Relaxed structures: Sb3Ta on amorphous HfO2

The learned potential PET-MAD made the oxide and the electrode by melting and quenching. DFT then relaxed the atoms toward forces of 0.1 eV/Å.

A periodic stack of oxide and electrode (Hf42O84Sb35Ta11), relaxed in r2SCAN:
172
Lattice="10.5 0 0 0 10.5 0 0 0 27.5436" pbc="T T T"
Hf 4.065 5.676 0.043
O 9.015 3.008 0.134
Hf 5.543 0.066 0.284
O 1.373 2.098 0.784
O 7.138 9.144 0.809
Hf 7.079 7.002 0.939
O 0.297 7.681 1.103
O 3.534 4.21 1.52
O 0.768 4.61 1.491
O 5.703 5.636 1.453
O 9.17 0.691 1.563
O 3.299 6.79 1.607
O 4.744 9.403 1.739
O 1.987 9.781 1.75
Hf 0.005 9.578 1.905
O 6.139 1.054 2.061
O 8.688 6.407 2.186
Hf 2.072 3.143 2.396
Hf 0.151 6.182 2.503
Hf 3.244 8.581 2.733
O 6.669 7.628 2.885
Hf 6.927 9.61 2.883
Hf 4.418 5.37 2.989
O 8.98 8.848 3.154
Hf 9.228 1.83 3.316
O 3.062 1.626 3.366
O 1.355 7.516 3.545
O 0.16 0.199 3.644
Hf 5.056 1.647 3.623
O 0.447 2.959 3.592
O 5.389 3.694 3.651
O 2.67 4.593 3.95
O 7.938 0.534 4.146
O 8.133 3.331 4.053
O 4.312 7.133 4.054
Hf 8.236 7.075 4.21
O 5.358 10.202 4.215
O 9.783 5.588 4.294
O 2.625 9.519 4.579
Hf 1.603 0.902 4.984
O 6.674 5.995 5.08
O 7.404 8.795 5.169
Hf 9.317 9.947 5.343
O 10.02 1.718 5.448
Hf 6.585 3.876 5.409
O 9.886 7.959 5.447
O 5.907 1.889 5.512
Hf 9.81 3.851 5.468
Hf 1.447 8.089 5.479
O 2.576 2.356 5.937
Hf 2.68 4.332 5.923
Hf 4.871 6.84 5.948
Hf 6.291 10.316 6.052
O 4.709 4.768 6.213
O 2.816 6.689 6.169
O 0.766 9.969 6.195
O 0.832 4.546 6.493
O 8.183 4.049 6.562
O 5.144 8.704 6.791
O 8.128 0.124 6.888
Sb 5.058 1.179 8.604
Sb 8.472 7.927 8.687
Ta 5.436 8.804 8.824
Ta 7.784 0.076 8.94
Sb 9.233 2.637 8.943
Sb 6.285 6.082 8.947
Sb 2.572 7.86 9.214
Sb 0.224 0.047 9.715
Sb 2.025 2.567 9.755
Ta 3.143 10.363 10.22
Sb 0.004 6.731 10.3
Sb 6.949 2.435 10.631
Sb 4.075 4.62 10.718
Ta 5.867 10.324 11.215
Ta 8.793 9.355 11.442
Sb 6.521 7.518 11.524
Ta 1.143 8.831 11.889
Ta 1.158 1.161 12.337
Sb 3.964 2.003 12.272
Sb 3.775 9.148 12.742
Sb 8.956 2.248 12.805
Sb 0.671 4.019 12.794
Sb 2.789 6.364 12.895
Sb 9.764 7.633 13.646
Sb 7.178 10.086 13.839
Ta 9.981 0.036 14.258
Ta 1.671 8.606 14.784
Sb 6.525 7.322 14.948
Sb 2.065 0.917 15.099
Sb 5.121 4.015 15.142
Ta 10.404 2.738 15.178
Ta 3.754 6.686 15.459
Sb 8.119 4.413 15.739
Sb 2.126 4.238 15.965
Sb 4.312 9.468 16.066
Sb 8.355 1.322 16.701
Sb 10.083 9.169 16.813
Sb 1.339 6.763 17.166
Sb 7.475 8.05 17.6
Sb 4.076 3.196 17.81
Sb 0.013 2.659 18.145
Sb 4.731 5.988 18.086
Sb 7.769 5.308 18.434
Sb 0.947 0.063 18.883
Sb 3.732 9.945 18.867
Sb 2.797 7.385 19.672
O 6.018 1.707 20.255
O 8.613 10.394 20.718
O 0.382 5.182 21.138
Hf 4.552 2.543 21.219
O 5.956 9.109 21.165
O 3.274 4.263 21.281
O 7.935 6.691 21.3
Hf 6.834 0.311 21.408
O 5.186 6.554 21.387
Hf 1.368 3.51 21.504
O 2.721 1.795 21.646
Hf 10.282 0 21.685
O 10.493 2.023 21.894
O 1.732 9.866 22.102
Hf 9.489 6.034 22.24
O 5.629 3.891 22.317
Hf 6.538 7.657 22.344
O 10.121 8.358 22.386
O 4.968 0.969 22.614
Hf 4.263 5.496 22.689
O 7.539 1.551 22.946
O 8.936 4.133 22.947
Hf 3.143 0.4 23.147
Hf 1.559 8.097 23.133
O 2.521 6.331 23.216
O 7.286 9.502 23.438
Hf 7.136 3.419 23.484
O 1.283 3.565 23.484
O 9.926 0.3 23.665
O 3.364 8.995 23.813
O 8.232 7.02 23.897
Hf 10.085 2.389 23.995
O 0.184 6.289 23.968
O 5.244 7.012 23.967
O 3.716 4.301 24.373
Hf 9.183 8.858 24.361
Hf 6.888 0.572 24.778
Hf 1.743 5.139 24.814
O 0.791 8.757 24.811
O 2.798 1.25 24.948
O 5.811 2.408 24.884
O 7.333 4.68 25.028
O 8.334 2.268 25.169
O 10.21 4.09 25.328
Hf 4.368 8.131 25.448
Hf 9.055 5.896 25.472
Hf 4.023 2.848 25.737
O 8.398 10.157 25.73
O 5.471 9.873 25.786
O 0.338 1.717 26.013
O 2.901 6.663 26.026
O 9.403 7.779 26.124
O 2.378 3.928 26.479
O 0.543 5.863 26.581
O 2.712 9.179 26.615
Hf 7.217 3.571 26.683
Hf 0.957 7.902 26.729
Hf 2.017 0.563 26.911
O 5.222 4.018 26.927
O 6.972 1.371 27.038
O 5.379 7.163 26.977
Hf 9.131 0.986 27.07
Hf 0.426 3.684 27.235
O 7.972 5.52 27.234
O 3.925 1.286 27.315
O 0.198 9.988 27.361

A periodic stack of oxide and electrode (Hf42O84Sb35Ta11), relaxed in r2SCAN:
172
Lattice="10.5 0 0 0 10.5 0 0 0 27.2576" pbc="T T T"
Hf 5.071 3.115 0.092
O 6.427 8.907 0.218
Hf 7.29 0.193 0.308
O 4.274 1.19 0.276
O 9.067 8.091 0.32
O 6.888 2.134 0.716
O 3.563 9.078 0.672
Hf 2.168 7.549 0.75
O 0.811 5.819 0.928
O 8.995 0.03 1.429
O 9.358 3.508 1.656
O 6.598 6.876 1.694
O 2.037 0.716 1.764
O 5.819 4.244 1.761
O 3.743 6.7 1.758
Hf 5.094 8.403 1.788
Hf 0.074 1.391 1.879
O 3.738 3.031 1.85
O 1.173 8.53 2.191
Hf 9.673 8.636 2.243
O 5.99 10.344 2.153
Hf 3.974 1.026 2.382
Hf 7.501 3.235 2.358
Hf 0.02 4.9 2.641
Hf 3.985 4.892 2.612
O 9.232 6.56 2.576
O 2.009 4.76 3.28
O 3.724 9.586 3.271
O 0.01 0.065 3.415
O 8.127 1.711 3.486
O 0.362 2.714 3.529
Hf 7.39 6.778 3.549
O 8.053 8.791 3.543
O 7.647 4.698 3.846
O 5.58 7.753 3.79
Hf 6.952 0.094 4.013
O 5.394 1.575 3.95
Hf 1.753 9.566 4.09
O 2.777 1.46 4.189
O 0.054 8.108 4.33
O 4.677 5.002 4.382
O 10.306 5.152 4.741
O 2.528 7.696 4.69
Hf 1.966 3.313 4.97
Hf 9.81 1.477 5.067
Hf 4.38 8.352 5.291
Hf 1.081 6.524 5.496
O 8.094 6.892 5.478
O 5.68 9.999 5.466
O 8.403 10.492 5.478
Hf 4.254 1.084 5.571
Hf 8.235 4.715 5.78
Hf 9.243 8.603 5.768
O 3.08 9.925 5.798
O 8.703 2.87 5.937
O 0.422 10.197 5.921
O 0.797 2.345 6.126
O 3.768 2.938 6.12
O 2.33 5.062 6.089
Hf 4.524 4.962 6.354
O 6.473 4.647 6.556
O 4.555 6.938 6.603
O 10.489 7.39 6.841
Sb 1.451 0.3 7.661
Sb 7.774 9.022 8.461
Sb 5.449 0.19 8.591
Sb 4.615 4.061 9.365
Sb 1.27 8.509 9.396
Sb 9.778 0.23 9.674
Sb 7.669 6.543 9.842
Sb 2.598 2.132 10.252
Sb 10.471 3.628 10.477
Sb 3.722 9.599 10.6
Sb 3.304 6.006 10.864
Sb 6.281 1.489 11.253
Sb 9.834 6.812 11.828
Sb 5.675 7.415 11.782
Ta 4.333 3.499 12.141
Ta 9.062 1.782 12.162
Sb 7.121 4.287 12.28
Ta 3.793 0.94 12.784
Ta 1.437 2.453 12.844
Sb 0.477 10.248 12.78
Ta 9.832 4.15 13.123
Sb 7.339 10.392 13.476
Sb 2.058 5.04 13.607
Sb 8.17 6.819 14.231
Ta 5.348 5.353 14.266
Ta 6.895 2.77 14.642
Ta 3.845 2.983 14.782
Sb 3.929 7.929 14.753
Ta 9.568 1.408 14.921
Sb 1.88 0.579 15.113
Sb 5.206 0.505 15.28
Ta 1.054 3.309 15.745
Sb 8.986 4.341 15.819
Sb 1.332 7.549 15.834
Sb 8.796 9.357 16.054
Ta 3.059 5.284 16.214
Sb 5.54 6.998 16.826
Sb 5.73 3.974 16.949
Sb 7.505 1.257 17.204
Sb 3.263 2.422 17.551
Sb 10.334 1.74 17.839
Sb 0.911 4.654 18.331
Sb 1.866 8.794 18.317
Sb 8.765 5.81 18.513
Sb 3.383 6.341 18.848
Sb 9.54 8.526 18.758
O 1.49 2.534 20.601
O 8.541 2.823 20.578
O 6.716 10.171 20.668
Hf 3.315 1.867 20.828
O 5.326 2.375 20.872
O 3.524 0.017 21.182
O 0.062 0.316 21.267
Hf 7.162 1.487 21.255
O 4.573 7.883 21.253
Hf 8.151 4.793 21.507
O 7.25 6.545 21.515
Hf 10.338 2.288 21.608
O 10.13 4.585 21.648
O 5.076 4.819 21.565
O 2.145 5.905 21.694
Hf 5.194 9.62 21.768
O 9.625 7.618 22.048
Hf 3.978 6.297 22.215
Hf 10.373 9.446 22.622
Hf 0.463 6.161 22.652
O 8.578 1.187 22.759
O 3.305 2.429 22.754
Hf 5.164 3.333 22.841
O 7.24 3.509 22.791
O 5.926 1.058 22.92
O 1.492 8.229 22.925
Hf 7.703 7.402 23.215
O 0.598 2.453 23.494
O 8.711 5.59 23.525
O 6.009 8.768 23.471
O 8.699 9.178 23.742
O 3.812 4.618 23.8
O 6.168 5.855 24.138
O 3.824 7.252 24.14
O 1.209 5.151 24.23
Hf 7.315 1.321 24.399
Hf 2.258 3.332 24.403
O 0.408 10.138 24.549
Hf 2.103 8.207 24.816
O 6.004 2.91 24.928
Hf 7.558 4.456 24.878
O 0.076 7.3 24.983
O 8.673 2.748 25.079
Hf 10.429 1.665 25.334
O 3.504 9.621 25.336
O 2.234 1.588 25.415
Hf 4.494 5.683 25.434
O 7.603 7.888 25.412
Hf 5.411 8.901 25.389
O 6.227 0.21 25.719
Hf 9.504 8.9 25.662
O 8.706 0.355 25.957
O 0.646 3.538 25.995
Hf 0.354 5.475 26.133
O 2.391 6.58 26.191
O 3.643 4.012 26.292
O 8.792 5.466 26.312
O 6.265 4.897 26.538
O 5.209 7.205 26.519
O 1.27 8.962 26.691
Hf 2.471 0.265 26.896
Hf 7.295 6.791 27.066
O 0.484 1.107 27.193

A periodic stack of oxide and electrode (Hf42O84Sb35Ta11), relaxed in r2SCAN:
172
Lattice="10.5 0 0 0 10.5 0 0 0 27.4938" pbc="T T T"
O 1.315 0.487 0.135
Hf 3.475 6.836 0.093
Hf 3.075 9.955 0.19
O 6.58 0.705 0.27
Hf 1.467 4.181 0.417
Hf 6.521 9.309 0.907
O 8.439 2.262 1.135
O 7.4 5.165 1.219
O 9.91 6.031 1.193
O 0.114 3.2 1.438
O 2.067 5.93 1.397
Hf 10.281 0.888 1.468
O 5.195 2.656 1.468
O 7.687 7.694 1.452
O 4.668 6.123 1.676
O 2.751 8.447 1.699
O 3.993 0.177 1.836
O 2.848 3.598 1.885
Hf 0.696 7.454 2.048
O 10.348 9.332 2.079
Hf 6.753 1.595 2.209
Hf 8.949 4.21 2.182
O 7.605 10.251 2.42
O 5.513 8.546 2.473
O 1.585 1.107 2.576
Hf 6.425 6.653 2.63
Hf 3.604 1.914 2.809
Hf 3.324 5.232 3.14
O 9.711 0.917 3.515
O 7.794 2.833 3.478
Hf 3.78 8.588 3.457
O 7.351 5.231 3.724
O 2.171 7.088 3.653
O 5.39 1.117 3.764
O 9.96 4.832 3.788
O 10.149 7.502 3.806
Hf 8.92 9.358 3.803
O 4.643 3.819 4.026
O 7.673 7.79 4.125
O 4.7 6.676 4.151
Hf 1.115 0.705 4.464
O 2.413 9.578 4.533
O 2.737 1.909 4.639
O 2.148 4.554 4.646
Hf 8.725 6.215 4.961
Hf 8.635 2 5.128
O 7.81 0.123 5.192
Hf 6.387 4.263 5.299
Hf 1.238 7.856 5.334
O 10.489 9.551 5.291
O 0.127 2.236 5.49
O 5.095 9.012 5.476
Hf 5.724 0.499 5.624
Hf 0.456 4.277 5.71
O 8.707 4.147 5.833
O 6.758 2.39 5.91
Hf 3.42 3.301 6.017
O 6.901 6.172 6.059
O 0.02 6.317 6.088
Hf 4.884 7.075 6.166
O 2.922 7.372 6.314
O 4.724 4.864 6.379
O 4.376 1.591 6.543
O 1.808 3.686 7.049
Sb 8.879 1.899 8.388
Sb 7.205 4.428 8.59
Sb 6.495 0.105 8.787
Sb 5.615 6.943 9.281
Sb 4.358 2.726 9.409
Sb 10.399 4.736 9.545
Sb 9.323 8.442 9.635
Sb 0.916 1.266 9.843
Sb 3.877 9.877 10.06
Ta 8.088 6.105 10.567
Ta 8.645 0.402 10.853
Ta 5.766 4.576 11.135
Ta 6.579 8.942 11.141
Sb 2.913 4.708 11.239
Sb 1.488 7.945 11.222
Ta 5.868 1.323 11.388
Sb 8.193 3.149 11.48
Ta 4.145 7.274 11.708
Ta 3.098 1.683 11.897
Ta 0.564 3.145 12.009
Sb 10.429 5.872 12.413
Sb 0.613 0.082 12.489
Ta 9.043 8.369 12.515
Sb 6.633 6.647 12.972
Sb 4.267 9.802 13.033
Sb 5.128 3.05 13.441
Sb 7.475 0.076 13.451
Sb 9.129 3.483 14.245
Sb 2.259 3.406 14.27
Sb 3.873 6.467 14.515
Ta 8.799 6.323 14.687
Sb 10.076 8.88 15.162
Sb 5.537 9.215 15.718
Sb 6.274 3.608 16.123
Ta 6.344 6.452 16.053
Sb 0.358 5.398 16.296
Sb 2.102 7.706 16.413
Sb 8.616 1.775 16.511
Sb 1.959 1.653 16.583
Sb 8.809 7.273 17.389
Sb 3.78 9.931 17.938
Sb 4.261 2.591 18.02
Sb 4.206 5.888 17.983
Sb 0.008 3.183 18.181
Sb 7.05 5.215 18.635
Sb 5.959 8.004 18.696
O 4.603 4.231 21.003
O 1.529 6.488 21.018
O 4.5 7.797 21.108
O 1.35 9.967 21.168
O 1.752 2.86 21.281
O 7.045 2.549 21.523
O 9.906 4.549 21.505
O 7.039 6.144 21.462
Hf 1.364 4.695 21.911
Hf 4.896 5.982 21.947
Hf 1.03 8.135 21.926
O 9.532 8.178 21.881
Hf 1.188 1.166 22.128
Hf 8.077 4.421 22.071
Hf 5.19 2.754 22.189
O 6.813 9.741 22.164
O 4.105 0.853 22.302
Hf 7.711 7.875 22.442
Hf 4.699 9.282 22.431
O 9.757 1.156 22.485
O 3.218 5.375 23.021
Hf 7.82 1.172 23.053
O 2.752 8.765 23.127
O 5.97 4.494 23.216
O 5.59 7.425 23.343
O 8.459 5.739 23.658
O 5.934 1.691 23.828
O 8.225 3.147 23.764
O 0.989 4.445 23.907
O 0.716 7.238 23.858
O 2.023 1.468 23.952
O 7.753 8.346 24.348
O 5.027 9.693 24.459
Hf 4.068 1.046 24.584
O 4.073 3.196 24.814
O 8.082 0.483 24.95
Hf 7.134 4.494 24.938
Hf 2.833 4.809 24.942
Hf 10.185 5.749 24.9
Hf 1.985 8.398 24.99
O 0.325 9.811 25.003
Hf 5.789 7.987 25.297
O 3.603 6.929 25.402
O 2.752 10.178 25.586
Hf 9.02 9.268 25.687
Hf 1.044 1.236 25.753
O 6.479 6.132 25.987
O 8.805 4.853 26.144
O 9.659 7.358 26.146
O 9.933 2.223 26.166
O 1.249 5.439 26.234
O 6.539 3.122 26.331
O 2.148 2.873 26.54
Hf 8.068 1.678 26.642
O 4.241 1.151 26.666
O 7.284 8.494 26.696
O 3.712 4.861 26.942
O 1.958 8.162 27.022
Hf 4.631 3.026 27.065
O 4.758 8.547 27.242
Hf 8.189 6.485 27.35
O 9.134 10.464 27.357

A periodic stack of oxide and electrode (Hf42O84Sb35Ta11), relaxed in r2SCAN:
172
Lattice="10.5 0 0 0 10.5 0 0 0 27.2986" pbc="T T T"
O 9.696 0.46 0
Hf 5.822 4.519 0.086
O 4.945 0.493 0.225
O 9.241 8.443 0.152
Hf 3.432 2.091 0.342
Hf 3.349 7.203 0.282
O 1.468 1.534 0.692
Hf 7.558 7.271 0.726
O 9.13 2.967 0.97
O 9.31 6.118 1.101
O 7.399 10.273 1.108
O 1.64 6.547 1.258
O 3.383 8.931 1.437
O 5.62 2.943 1.485
O 4.172 5.764 1.507
Hf 7.457 1.852 1.618
O 6.934 5.448 1.749
O 5.805 7.858 1.694
O 0.899 9.624 1.749
O 3.102 3.497 1.847
Hf 5.281 9.888 1.843
Hf 9.41 9.63 2.01
O 3.58 0.997 2.326
Hf 9.145 4.546 2.28
Hf 2.275 5.245 2.641
O 8.259 8.029 2.58
O 0.544 3.948 2.736
O 8.92 0.839 2.884
O 6.087 1.001 3.036
O 7.796 3.216 3.054
Hf 5.481 6.122 3.059
Hf 2.397 10.041 3.106
Hf 4.467 2.729 3.277
O 4.539 9.567 3.777
O 3.592 6.383 3.939
O 1.28 0.967 4.069
O 5.712 4.332 4.116
O 9.95 9.174 4.085
O 8.711 5.389 4.196
O 2.868 3.886 4.308
O 1.047 5.951 4.252
Hf 1.034 2.874 4.421
Hf 8.037 7.942 4.523
O 6.105 7.313 4.589
Hf 9.121 0.659 4.925
O 9.599 2.692 4.896
O 2.291 8.859 4.856
O 4.427 1.836 5.036
Hf 7.519 3.643 4.983
O 7.538 9.768 4.957
Hf 5.726 0.405 5.095
Hf 4.254 8.148 5.378
O 7.337 1.715 5.484
Hf 2.518 5.545 5.712
Hf 0.505 8.619 5.82
Hf 10.046 5.516 5.85
O 9.277 7.432 5.967
O 1.023 4.099 6.132
O 5.002 9.595 6.391
O 10.202 10.302 6.395
O 8.382 4.512 6.628
O 1.094 6.74 6.594
O 3.853 6.68 6.59
Sb 2.596 1.609 8.343
Sb 10.093 1.855 8.321
Ta 8.395 3.967 8.617
Sb 6.333 2.067 8.677
Sb 7.467 9.598 8.798
Sb 5.748 5.006 9.135
Sb 9.313 6.54 9.126
Sb 1.27 8.777 9.278
Sb 2.691 4.807 9.432
Sb 3.907 10.122 10.112
Ta 4.233 2.625 10.545
Ta 8.525 1.09 10.569
Ta 1.009 0.923 10.681
Ta 9.431 8.79 10.886
Sb 10.071 3.422 11.012
Ta 7.238 3.749 11.148
Ta 0.889 6.29 11.146
Sb 3.765 6.979 11.549
Sb 6.667 9.3 11.509
Ta 2.203 3.698 12.025
Sb 8.326 6.311 11.997
Ta 1.866 9.019 12.156
Sb 6.458 1.5 12.631
Sb 4.878 4.411 12.713
Sb 3.025 1.075 12.772
Sb 9.889 0.195 12.955
Ta 10.371 4.917 13.384
Ta 10.176 7.809 13.461
Sb 2.166 6.213 13.953
Sb 1.019 2.642 14.577
Sb 1.762 8.911 15.105
Sb 4.964 9.067 15.299
Sb 8.167 8.605 15.382
Sb 8.974 5.832 15.557
Sb 4.876 6.217 15.89
Sb 0.05 0.141 16.876
Sb 2.84 3.261 17.52
Sb 0.438 6.571 17.579
Sb 8.905 2.527 18.031
Sb 5.751 2.967 18.073
Sb 6.493 5.708 18.245
Sb 8.938 8.587 18.214
Sb 4.692 9.606 18.176
Sb 3.732 6.788 18.464
Sb 2.264 0.662 18.615
Sb 0.464 4.148 19.066
O 9.097 1.396 19.788
O 0.36 8.907 20.619
Hf 0.085 0.283 20.892
O 7.948 3.978 21.112
O 5.864 2.028 21.312
Hf 7.811 2.085 21.324
O 1.682 6.031 21.437
O 3.203 4.091 21.498
O 3.802 8.116 21.49
O 6.407 9.612 21.528
O 5.751 5.751 21.574
Hf 3.856 6.14 21.697
O 8.599 7.474 21.727
Hf 0.171 7.277 21.788
O 8.902 0.099 21.973
O 3.407 0.802 21.992
O 10.31 2.518 22.205
Hf 1.17 4.089 22.219
Hf 7.631 5.578 22.247
Hf 4.31 2.625 22.318
Hf 4.594 9.685 22.288
O 9.866 5.369 22.555
O 0.882 0.315 22.751
Hf 7.672 8.94 22.83
O 7.747 1.88 23.375
O 0.854 7.967 23.432
O 2.493 2.796 23.575
Hf 9.705 1.164 23.736
O 7.079 7.075 23.671
O 4.986 3.823 23.843
O 3.733 6.394 23.757
Hf 2.393 0.839 24.001
O 7.713 4.488 24.005
O 5.801 9.135 23.996
O 3.251 9.471 23.969
O 4.735 1.23 24.128
O 1.248 4.8 24.092
O 8.773 9.859 24.433
Hf 9.672 4.86 24.619
Hf 2.383 7.721 24.588
Hf 6.514 2.745 24.762
O 9.639 2.761 25.073
Hf 3.158 4.413 25.108
O 0.671 0.79 25.239
Hf 5.813 7.13 25.182
O 9.663 6.707 25.277
Hf 4.94 10.28 25.565
O 6.784 0.825 25.73
O 2.195 6.176 26.028
O 4.174 8.263 25.986
O 2.978 0.492 26.08
O 4.576 5.708 26.189
O 4.568 3.189 26.306
Hf 8.149 9.989 26.322
O 2.108 3.252 26.369
O 1.477 8.405 26.411
O 6.709 8.574 26.421
O 7.15 3.36 26.55
O 6.968 6.078 26.514
O 10.446 4.679 26.607
Hf 0.119 2.702 26.841
Hf 0.168 6.692 26.955
Hf 1.176 10.31 27.019

A periodic stack of oxide and electrode (Hf42O84Sb35Ta11), relaxed in r2SCAN:
172
Lattice="10.5 0 0 0 10.5 0 0 0 27.4574" pbc="T T T"
Hf 1.273 1.058 0.135
Hf 0.098 8.426 0.303
O 7.994 5.115 0.502
O 9.907 1.891 0.641
Hf 7.994 1.021 0.734
O 0.275 4.427 0.919
O 1.756 9.749 0.925
O 6.022 1.854 1.041
O 9.413 9.798 1.222
O 1.653 7.442 1.37
O 2.593 5.087 1.615
O 6.947 7.163 1.709
O 9.762 7.189 1.728
O 4.286 9.168 1.795
O 5.823 4.438 1.901
O 7.038 9.983 1.937
O 1.563 2.049 1.976
O 8.057 2.831 2.184
Hf 0.975 5.84 2.429
Hf 10.101 2.926 2.475
Hf 7.622 5.271 2.487
Hf 8.357 8.467 2.57
Hf 2.495 8.809 2.699
Hf 5.871 2.661 2.915
O 4.286 1.116 3.038
O 9.614 4.831 3.222
Hf 5.531 10.02 3.261
Hf 2.558 1.966 3.672
O 1.686 10.388 3.691
O 9.67 1.647 3.949
O 1.341 3.763 3.869
O 8.131 6.71 3.865
O 1.645 7.288 3.933
O 6.657 1.201 4.115
O 4.263 3.304 4.158
O 4.075 8.84 4.225
O 9.298 9.225 4.186
O 7.169 4.092 4.315
O 6.674 8.829 4.533
Hf 0.1 0.192 4.989
Hf 8.807 5.45 5.267
O 1.485 1.722 5.504
Hf 7.853 2.188 5.451
O 0.341 5.671 5.721
O 5.37 5.995 5.654
Hf 4.978 7.893 5.75
O 9.345 3.527 5.915
Hf 1.063 3.708 5.893
Hf 4.834 4.107 5.868
Hf 1.353 7.42 5.928
Hf 8.211 8.893 5.959
O 8.743 0.444 6.133
O 0.339 9.053 6.229
O 2.91 4.16 6.423
O 6.271 2.843 6.492
O 8.556 7.01 6.452
O 3.171 7.67 6.512
O 6.302 8.879 7.021
Sb 4.058 0.97 8.528
Sb 10.45 4.054 8.833
Ta 6.124 9.545 8.87
Sb 7.892 1.095 9.232
Sb 9.265 8.888 9.242
Sb 0.82 6.725 9.284
Sb 3.834 8.084 9.519
Sb 4.507 3.735 9.676
Sb 7.599 4.034 9.713
Sb 7.049 7.328 10.28
Sb 1.714 3.346 10.86
Sb 2.804 10.464 10.897
Ta 5.555 1.163 11.122
Ta 7.936 9.813 11.6
Ta 5.277 9.083 11.835
Sb 1.436 5.967 12.053
Sb 4.665 6.123 12.109
Sb 8.448 5.619 12.23
Sb 8.216 1.825 12.445
Ta 6.142 3.675 12.576
Sb 3.741 2.38 13.072
Sb 10.134 9.019 13.264
Ta 5.822 0.642 14.006
Sb 0.689 1.481 13.984
Sb 7.101 8.429 14.017
Sb 3.374 9.27 14.061
Ta 6.763 5.575 14.47
Ta 8.555 0.147 15.09
Sb 7.413 2.832 15.115
Sb 1.819 3.745 15.417
Ta 4.755 3.688 15.392
Sb 4.4 6.816 15.418
Sb 9.483 6.048 15.496
Ta 3.32 1.193 15.645
Ta 0.902 9.823 15.637
Sb 6.053 10.454 16.753
Sb 9.15 8.387 17.323
Sb 9.476 0.915 17.688
Sb 6.18 4.886 17.701
Sb 3.169 5.343 17.656
Sb 1.62 8.1 17.76
Sb 4.855 2.193 18.009
Sb 0.702 3.403 18.044
Sb 5.173 7.975 18.035
Sb 1.89 0.506 18.113
Sb 9.127 5.311 18.234
O 0.593 5.776 20.357
O 7.198 5.131 20.814
O 9.504 3.325 21.126
O 5.185 7.164 21.096
O 8.989 7.989 21.103
O 10.459 10.295 21.22
O 7.565 1.179 21.35
O 2.197 2.116 21.291
Hf 1.867 0.089 21.449
Hf 7.183 7.065 21.396
O 2.047 8.413 21.419
Hf 7.579 3.286 21.483
Hf 0.752 4.143 21.504
O 3.992 10.033 21.483
O 5.429 2.614 21.565
Hf 0.333 7.322 21.554
O 6.779 9.27 21.745
Hf 5.669 0.564 22.13
O 2.724 4.79 22.109
Hf 3.971 8.1 22.22
Hf 8.675 10.111 22.186
Hf 3.635 3.021 22.42
O 0.374 5.716 22.903
O 7.928 6.408 23.118
O 1.064 3.25 23.402
O 0.036 8.248 23.414
O 1.666 0.096 23.464
O 4.148 1.374 23.528
O 7.531 3.537 23.454
O 9.303 1.038 23.601
O 5.053 5.921 23.725
O 6.689 0.581 23.831
O 2.719 7.262 23.819
O 4.934 8.741 23.925
O 8.282 9.123 24.035
Hf 2.018 5.178 24.146
Hf 0.54 1.657 24.431
O 3.419 3.674 24.37
Hf 6.764 5.242 24.358
Hf 9.095 7.424 24.687
Hf 1.501 8.885 24.681
Hf 7.789 1.945 24.931
O 6.842 7.348 25.1
Hf 6.545 9.46 25.12
Hf 4.454 7.104 25.286
O 9.637 2.726 25.361
O 5.911 2.899 25.405
Hf 4.05 2.025 25.542
O 8.539 5.526 25.544
O 0.77 4.844 25.811
O 5.08 0.216 25.911
O 0.413 7.67 25.863
O 0.671 10.42 25.941
O 3.073 5.813 25.984
O 3.034 8.614 26.01
O 1.738 2.423 26.106
O 7.719 0.337 26.312
O 5.831 5.497 26.331
Hf 9.536 4.193 26.72
O 8.672 8.056 26.718
O 5.524 8.289 26.822
O 7.842 2.845 26.887
O 4.061 3.455 27.141
Hf 2.323 4.444 27.233
Hf 7.146 6.886 27.173
O 3.282 1.02 27.309
Hf 4.025 9.697 27.31
Hf 6.055 3.706 27.411
